Relaxed point defects in GeAs4Te7 (P-3m1)

Each is one defect in a periodic cell, named by the atoms that it adds and removes. Nearby atoms may have rearranged, and its site needn't be the most stable one. Unless it was free, the lattice is the bulk crystal's, which may come from another functional.

Mn in place of one As atom (As27Ge7MnTe49, charge -1, atomic moments summing to 4.5 μB), loosely relaxed in r2SCAN+rVV10:
84
Lattice="8.1527 7.0605 0 10.1909 -3.5302 0 -4.0764 0 -23.1764" pbc="T T T"
Ge 6.122 3.504 -23.144
Te 2.05 1.166 -21.451
Te 4.082 4.706 -21.451
Te 8.142 4.702 -21.468
Te 4.101 -2.352 -21.442
Te 6.129 1.142 -21.449
Te -2.046 1.179 -21.419
Te 10.196 1.175 -21.449
As 2.029 -1.164 -19.564
Mn 6.097 -1.211 -19.631
As 4.04 2.318 -19.571
As 8.168 2.33 -19.554
As -0.028 2.352 -19.594
As 6.095 5.859 -19.563
As 12.267 2.332 -19.531
Te 4.034 -0.015 -18.061
Te 8.161 -0.011 -18.069
Te -0.012 -0.017 -18.03
Te 2.054 3.473 -18.033
Te 6.117 3.494 -18.025
Te 10.205 3.506 -18.011
Te 14.271 3.463 -18.025
Te 4.094 -2.327 -14.988
Te 8.162 -2.327 -14.986
Te 2.045 1.202 -14.979
Te 6.126 1.196 -14.992
Te 10.213 1.2 -14.988
Te 4.085 4.718 -14.975
Te 8.164 4.735 -14.986
As 2.024 -1.18 -13.406
As 6.101 -1.184 -13.393
As 10.189 -1.192 -13.413
As 8.14 2.346 -13.417
As 4.072 2.356 -13.405
As 12.204 2.35 -13.418
As 6.095 5.886 -13.414
Te 0.004 0.002 -11.589
Te 4.084 -0.003 -11.586
Te 8.155 0.006 -11.584
Te 2.044 3.53 -11.579
Te 6.12 3.529 -11.585
Te 10.196 3.536 -11.589
Te 14.273 3.536 -11.588
As 8.145 -2.35 -9.767
As 2.043 1.19 -9.766
As 6.134 1.178 -9.777
As 10.203 1.186 -9.763
As 4.083 4.705 -9.763
As 8.166 4.714 -9.761
As 12.236 4.719 -9.769
Te 2.034 -1.199 -8.187
Te 6.11 -1.198 -8.183
Te 10.188 -1.189 -8.194
Te 4.074 2.338 -8.193
Te 8.148 2.334 -8.192
Te 12.227 2.337 -8.188
Te 6.116 5.867 -8.19
Te 4.093 0.024 -5.153
Te 8.174 0.03 -5.155
Te 12.249 0.038 -5.153
Te 6.12 3.574 -5.159
Te 10.198 3.557 -5.156
Te 0.016 0.039 -5.147
Te 14.278 3.565 -5.142
As 8.134 -2.336 -3.571
As 2.019 1.14 -3.568
As 6.115 1.179 -3.584
As 10.183 1.171 -3.589
As 14.231 1.168 -3.594
As 8.127 4.703 -3.604
As 12.214 4.71 -3.603
Te 6.125 -1.173 -1.768
Te 10.201 -1.174 -1.76
Te 4.095 2.36 -1.752
Te 8.153 2.356 -1.756
Te 12.235 2.351 -1.75
Te 10.193 5.895 -1.762
Te 16.318 2.369 -1.743
Ge 4.05 -0.013 -0.007
Ge 8.148 -0.008 -0.003
Ge 12.241 0.01 -0.004
Ge 6.102 3.532 0.002
Ge 14.256 3.543 -0.001
Ge 8.135 7.032 -0.01

Mn in place of one As atom (As27Ge7MnTe49, charge +1, atomic moments summing to 3.1 μB), relaxed in r2SCAN+rVV10:
84
Lattice="8.1527 7.0605 0 10.1909 -3.5302 0 -4.0764 0 -23.1764" pbc="T T T"
Ge 4.083 0.008 -23.156
Ge 8.165 0.026 -23.166
Ge 2.05 3.536 -23.1
Ge 6.114 3.558 -23.137
Te 4.174 -2.307 -21.356
Te 6.147 1.138 -21.405
Te -2.074 1.22 -21.364
Te 2.038 1.162 -21.429
Te 10.21 1.182 -21.406
Te 4.085 4.719 -21.42
Te 8.145 4.708 -21.42
Mn 6.13 -1.205 -19.725
As -0.002 2.32 -19.56
As 2.049 -1.177 -19.527
As 8.152 2.348 -19.547
As 4.069 2.352 -19.54
As 12.242 2.353 -19.502
As 6.111 5.879 -19.531
Te 4.144 -0.056 -18.101
Te 8.088 -0.066 -18.117
Te 0.009 -0.023 -17.986
Te 2.064 3.483 -17.997
Te 6.117 3.504 -17.997
Te 10.19 3.499 -17.979
Te 14.277 3.57 -18.05
Te 4.083 -2.324 -15.002
Te 8.163 -2.332 -14.999
Te 2.054 1.195 -14.998
Te 6.114 1.201 -15.001
Te 10.203 1.192 -15
Te 4.081 4.735 -14.999
Te 8.157 4.731 -14.997
As 2.026 -1.181 -13.417
As 6.092 -1.193 -13.412
As 10.176 -1.192 -13.426
As 4.073 2.341 -13.418
As 8.139 2.353 -13.442
As 12.214 2.358 -13.431
As 6.085 5.889 -13.427
Te 0.004 -0.002 -11.6
Te 4.084 0.004 -11.603
Te 8.163 -0.004 -11.588
Te 2.05 3.536 -11.588
Te 6.123 3.529 -11.594
Te 10.198 3.533 -11.596
Te 14.267 3.536 -11.6
As 8.164 -2.345 -9.78
As 2.044 1.183 -9.778
As 6.134 1.179 -9.791
As 10.206 1.175 -9.775
As 4.089 4.697 -9.779
As 8.165 4.711 -9.772
As 12.239 4.705 -9.763
Te 2.039 -1.19 -8.187
Te 6.123 -1.194 -8.196
Te 10.193 -1.195 -8.194
Te 4.075 2.33 -8.206
Te 8.151 2.329 -8.201
Te 12.235 2.336 -8.197
Te 6.12 5.855 -8.195
Te 0.023 0.04 -5.152
Te 4.1 0.049 -5.154
Te 8.185 0.039 -5.16
Te 12.233 0.054 -5.151
Te 10.201 3.585 -5.18
Te 14.286 3.579 -5.158
Te 6.094 3.559 -5.138
As 12.231 4.747 -3.664
As 8.179 -2.376 -3.603
As 10.139 1.149 -3.584
As 6.111 1.201 -3.562
As 14.248 1.177 -3.597
As 8.161 4.721 -3.627
As 2.047 1.204 -3.547
Te 6.116 -1.165 -1.697
Te 10.214 -1.146 -1.731
Te 4.093 2.36 -1.733
Te 8.16 2.357 -1.708
Te 12.262 2.37 -1.676
Te 16.331 2.371 -1.712
Te 10.189 5.894 -1.739
Ge 4.113 -0.028 -0.026
Ge 14.245 3.471 -0.014
Ge 8.148 7.035 0.001

Mn in place of one As atom (As27Ge7MnTe49, charge +3, atomic moments summing to 3.1 μB), relaxed in r2SCAN+rVV10:
84
Lattice="8.1527 7.0605 0 10.1909 -3.5302 0 -4.0764 0 -23.1764" pbc="T T T"
Ge 6.112 3.578 -23.163
Ge 2.039 3.533 -23.109
Te 4.084 4.705 -21.451
Te 4.165 -2.306 -21.378
Te 6.152 1.111 -21.398
Te -2.091 1.226 -21.367
Te 2.038 1.164 -21.432
Te 10.215 1.165 -21.435
Te 8.132 4.69 -21.447
Mn 6.122 -1.207 -19.754
As -0.006 2.303 -19.576
As 4.063 2.321 -19.569
As 2.063 -1.206 -19.534
As 8.137 2.315 -19.529
As 12.219 2.314 -19.49
As 6.136 5.859 -19.52
Te 4.146 -0.09 -18.119
Te 8.076 -0.095 -18.124
Te 14.279 3.602 -18.082
Te 0.019 -0.033 -17.991
Te 2.065 3.47 -18.002
Te 6.126 3.491 -17.991
Te 10.203 3.483 -17.969
Te 4.071 -2.309 -15.011
Te 8.157 -2.317 -15.003
Te 2.042 1.211 -14.991
Te 6.108 1.214 -15
Te 10.189 1.207 -14.999
Te 8.144 4.741 -15.012
Te 4.068 4.751 -15.018
As 6.076 5.913 -13.468
As 6.084 -1.154 -13.439
As 10.17 -1.179 -13.407
As 2.02 -1.141 -13.44
As 4.064 2.338 -13.399
As 8.144 2.353 -13.43
As 12.207 2.375 -13.442
Te 0 0.013 -11.593
Te 4.072 0.013 -11.616
Te 8.154 0.007 -11.595
Te 12.237 0.01 -11.587
Te 6.123 3.537 -11.574
Te 10.198 3.534 -11.583
Te 14.262 3.54 -11.586
As 2.045 1.196 -9.76
As 6.137 1.202 -9.784
As 10.205 1.187 -9.794
As 4.103 4.71 -9.781
As 8.164 -2.36 -9.745
As 8.174 4.697 -9.749
As 12.248 4.683 -9.719
Te 2.04 -1.187 -8.162
Te 6.124 -1.185 -8.171
Te 10.199 -1.189 -8.184
Te 4.087 2.336 -8.184
Te 8.155 2.326 -8.192
Te 12.228 2.334 -8.185
Te 6.12 5.856 -8.178
Te -0.01 0.046 -5.2
Te 8.164 0.039 -5.198
Te 4.06 0.051 -5.211
Te 12.229 0.065 -5.2
Te 6.095 3.563 -5.177
Te 10.165 3.577 -5.208
Te 14.255 3.572 -5.204
As 8.164 -2.373 -3.666
As 12.197 4.738 -3.727
As 2.036 1.244 -3.649
As 6.117 1.217 -3.612
As 10.136 1.15 -3.605
As 14.243 1.18 -3.613
As 8.13 4.705 -3.632
Te 8.139 2.341 -1.755
Te 4.08 2.361 -1.757
Te 6.095 -1.165 -1.7
Te 10.186 -1.157 -1.742
Te 12.243 2.359 -1.708
Te 16.318 2.362 -1.73
Te 10.177 5.879 -1.733
Ge 4.1 -0.057 -0.058
Ge 8.134 -0.026 -0.007
Ge 12.234 0.003 -0.042
Ge 14.236 3.464 -0.046
Ge 8.148 7.022 -0.018
